Relaxed structures from a DFT study of Cu substituting for Mo at the (112)[1-10] symmetric tilt grain boundary in C11b MoSi2

They can include metastable forms and reference structures, such as a clean host or a free molecule. Learned potentials proposed many of the starting structures, and made any amorphous part.

A bicrystal and its third vector (CuMo55Si112), relaxed in r2SCAN:
168
Lattice="9.056 0 0 4.528 9.0347 0.0051 0 0.016 28.1961" pbc="T T T"
Mo 1.131 0.513 0.004
Mo 5.659 0.513 0.004
Mo 5.659 5.03 0.004
Mo 10.187 5.03 0.004
Si 3.395 4.013 1.128
Si 7.923 4.013 1.128
Si 7.923 8.53 1.128
Si 12.451 8.53 1.128
Si 5.659 2.733 1.341
Si 10.187 2.733 1.339
Si 5.659 7.25 1.341
Si 10.187 7.25 1.342
Mo 3.395 1.69 2.205
Mo 7.923 1.69 2.205
Mo 3.395 6.207 2.206
Mo 7.923 6.207 2.206
Si 1.131 0.558 2.74
Si 5.659 0.558 2.743
Si 5.659 5.075 2.742
Si 10.187 5.077 2.743
Si 3.396 3.956 3.555
Si 7.923 3.956 3.555
Si 7.923 8.471 3.555
Si 12.451 8.471 3.555
Mo 5.659 2.821 4.099
Mo 10.187 2.821 4.097
Mo 5.659 7.339 4.097
Mo 10.187 7.34 4.099
Si 3.396 1.702 4.74
Si 7.922 1.702 4.74
Si 3.394 6.22 4.741
Si 7.925 6.22 4.741
Si 1.131 0.546 5.403
Si 5.659 0.553 5.412
Si 5.659 5.069 5.408
Si 10.187 5.071 5.41
Mo 3.394 3.959 6.095
Mo 7.924 3.959 6.095
Mo 7.928 8.474 6.098
Mo 12.446 8.474 6.098
Si 5.659 2.842 6.703
Si 10.187 2.836 6.683
Si 5.659 7.351 6.694
Si 10.187 7.357 6.704
Si 3.396 1.689 7.388
Si 7.922 1.689 7.388
Si 3.397 6.205 7.396
Si 7.921 6.205 7.396
Mo 1.131 0.566 8.01
Mo 5.659 0.58 8.039
Mo 5.659 5.092 8.019
Mo 10.187 5.078 8.045
Si 3.399 3.971 8.694
Si 7.919 3.971 8.694
Si 7.922 8.488 8.688
Si 12.451 8.488 8.688
Si 10.187 2.785 9.268
Si 5.659 2.835 9.362
Si 5.659 7.33 9.354
Si 10.187 7.363 9.369
Mo 3.377 1.72 10.017
Mo 7.941 1.72 10.017
Mo 3.385 6.211 10.024
Mo 7.933 6.211 10.024
Si 1.131 0.536 10.515
Si 10.187 5.157 10.535
Si 5.659 0.581 10.565
Si 5.659 5.096 10.553
Si 3.414 3.966 11.392
Si 7.904 3.966 11.391
Si 7.924 8.497 11.368
Si 12.45 8.497 11.368
Cu 10.185 2.667 11.723
Mo 5.659 2.844 11.896
Mo 10.187 7.346 11.91
Mo 5.659 7.38 11.9
Si 3.433 1.814 12.772
Si 7.884 1.814 12.772
Si 3.387 6.318 12.788
Si 7.931 6.318 12.788
Si 10.187 4.858 12.891
Si 1.131 0.526 12.975
Si 5.659 0.508 12.982
Si 5.659 5.055 12.972
Mo 3.483 4.055 14.105
Mo 7.835 4.055 14.105
Mo 7.912 8.564 14.085
Mo 12.462 8.564 14.085
Si 1.131 0.549 15.237
Si 5.659 0.544 15.244
Si 5.659 5.043 15.242
Si 10.187 5.04 15.176
Si 3.394 6.334 15.439
Si 7.924 6.334 15.439
Si 3.399 1.827 15.451
Si 7.919 1.827 15.451
Mo 5.659 2.847 16.314
Mo 10.187 2.858 16.293
Mo 5.659 7.381 16.296
Mo 10.187 7.371 16.277
Si 3.399 3.992 16.848
Si 7.919 3.992 16.848
Si 7.921 8.506 16.844
Si 12.453 8.506 16.844
Si 10.187 5.109 17.638
Si 1.131 0.592 17.658
Si 5.659 0.591 17.658
Si 5.659 5.114 17.658
Mo 3.394 1.728 18.186
Mo 7.924 1.728 18.186
Mo 3.393 6.247 18.182
Mo 7.925 6.247 18.182
Si 5.659 2.847 18.85
Si 10.187 2.847 18.837
Si 5.659 7.365 18.841
Si 10.187 7.361 18.831
Si 3.394 3.998 19.51
Si 7.924 3.998 19.51
Si 7.923 8.514 19.509
Si 12.451 8.514 19.509
Mo 1.131 0.594 20.185
Mo 5.659 0.594 20.183
Mo 5.659 5.113 20.184
Mo 10.187 5.111 20.179
Si 3.394 1.713 20.801
Si 7.924 1.713 20.801
Si 3.394 6.231 20.799
Si 7.924 6.231 20.799
Si 5.659 2.862 21.496
Si 10.187 2.863 21.493
Si 5.659 7.381 21.495
Si 10.187 7.379 21.493
Mo 3.395 3.983 22.108
Mo 7.923 3.983 22.108
Mo 7.924 8.499 22.108
Mo 12.45 8.499 22.108
Si 1.131 0.579 22.786
Si 5.659 0.579 22.785
Si 5.659 5.097 22.786
Si 10.187 5.096 22.783
Si 3.395 1.73 23.454
Si 7.923 1.73 23.454
Si 3.395 6.247 23.454
Si 7.923 6.247 23.454
Mo 5.659 2.849 24.107
Mo 10.187 2.849 24.106
Mo 5.659 7.366 24.107
Mo 10.187 7.366 24.106
Si 3.395 3.984 24.64
Si 7.923 3.984 24.64
Si 7.923 8.501 24.64
Si 12.451 8.501 24.64
Si 1.131 0.587 25.451
Si 5.659 0.587 25.451
Si 5.659 5.104 25.451
Si 10.187 5.105 25.451
Mo 3.395 1.72 25.996
Mo 7.923 1.72 25.996
Mo 3.395 6.237 25.996
Mo 7.923 6.237 25.996
Si 5.659 2.763 26.853
Si 10.187 2.763 26.853
Si 5.659 7.28 26.853
Si 10.187 7.28 26.853
Si 3.395 4.041 27.066
Si 7.923 4.041 27.066
Si 7.923 8.558 27.066
Si 12.451 8.558 27.066

A bicrystal and its third vector (CuMo27Si56), relaxed in r2SCAN:
84
Lattice="4.528 4.5174 0.0052 -4.528 4.5174 0.0053 -0.0002 0.0329 28.1966" pbc="T T T"
Mo -3.396 5.019 0.012
Mo 1.132 5.019 0.006
Si -1.132 4.005 1.12
Si 3.397 4.005 1.125
Si 1.132 2.724 1.335
Si 1.132 7.242 1.336
Mo -1.132 1.682 2.205
Mo -1.132 6.199 2.216
Si -3.396 5.067 2.743
Si 1.132 5.067 2.738
Si -1.131 3.948 3.548
Si 3.396 3.948 3.553
Mo 1.132 2.815 4.106
Mo 1.132 7.333 4.107
Si -1.133 1.696 4.734
Si -1.131 6.213 4.744
Si -3.396 5.059 5.407
Si 1.132 5.063 5.408
Mo -1.13 3.955 6.099
Mo 3.394 3.955 6.104
Si 1.132 2.834 6.685
Si 1.132 7.349 6.695
Si -1.13 1.683 7.382
Si -1.134 6.201 7.393
Mo -3.395 5.084 8.024
Mo 1.132 5.087 8.064
Si -1.134 3.965 8.689
Si 3.398 3.965 8.694
Si 1.132 2.788 9.275
Si 1.133 7.359 9.358
Mo -1.125 1.709 10.024
Mo -1.139 6.226 10.035
Si -3.396 5.059 10.532
Si 1.132 5.168 10.557
Si -1.151 3.989 11.406
Si 3.416 3.989 11.411
Cu 1.132 2.691 11.714
Mo 1.133 7.383 11.911
Si -1.179 1.827 12.798
Si -1.085 6.344 12.808
Si 1.133 4.862 12.907
Si -3.396 5.081 12.968
Mo -1.227 4.1 14.089
Mo 3.492 4.1 14.094
Si -3.396 5.088 15.246
Si 1.131 5.079 15.196
Si -1.141 1.858 15.446
Si -1.123 6.375 15.457
Mo 1.132 2.891 16.29
Mo 1.132 7.397 16.292
Si -1.135 4.02 16.843
Si 3.398 4.02 16.848
Si 1.132 5.14 17.644
Si -3.396 5.14 17.663
Mo -1.132 1.759 18.174
Mo -1.132 6.276 18.184
Si 1.132 2.876 18.836
Si 1.132 7.391 18.839
Si -1.133 4.026 19.503
Si 3.396 4.026 19.509
Mo -3.396 5.14 20.186
Mo 1.132 5.14 20.177
Si -1.132 1.74 20.793
Si -1.132 6.258 20.804
Si 1.132 2.891 21.492
Si 1.132 7.408 21.493
Mo -1.132 4.01 22.1
Mo 3.396 4.01 22.105
Si -3.396 5.123 22.789
Si 1.132 5.123 22.782
Si -1.132 1.756 23.447
Si -1.132 6.274 23.457
Mo 1.132 2.874 24.106
Mo 1.132 7.392 24.106
Si -1.132 4.009 24.632
Si 3.396 4.009 24.637
Si 1.132 5.13 25.448
Si -3.396 5.13 25.453
Mo -1.132 1.743 25.989
Mo -1.132 6.26 26
Si 1.132 2.787 26.848
Si 1.132 7.304 26.848
Si -1.132 4.064 27.058
Si 3.396 4.064 27.064
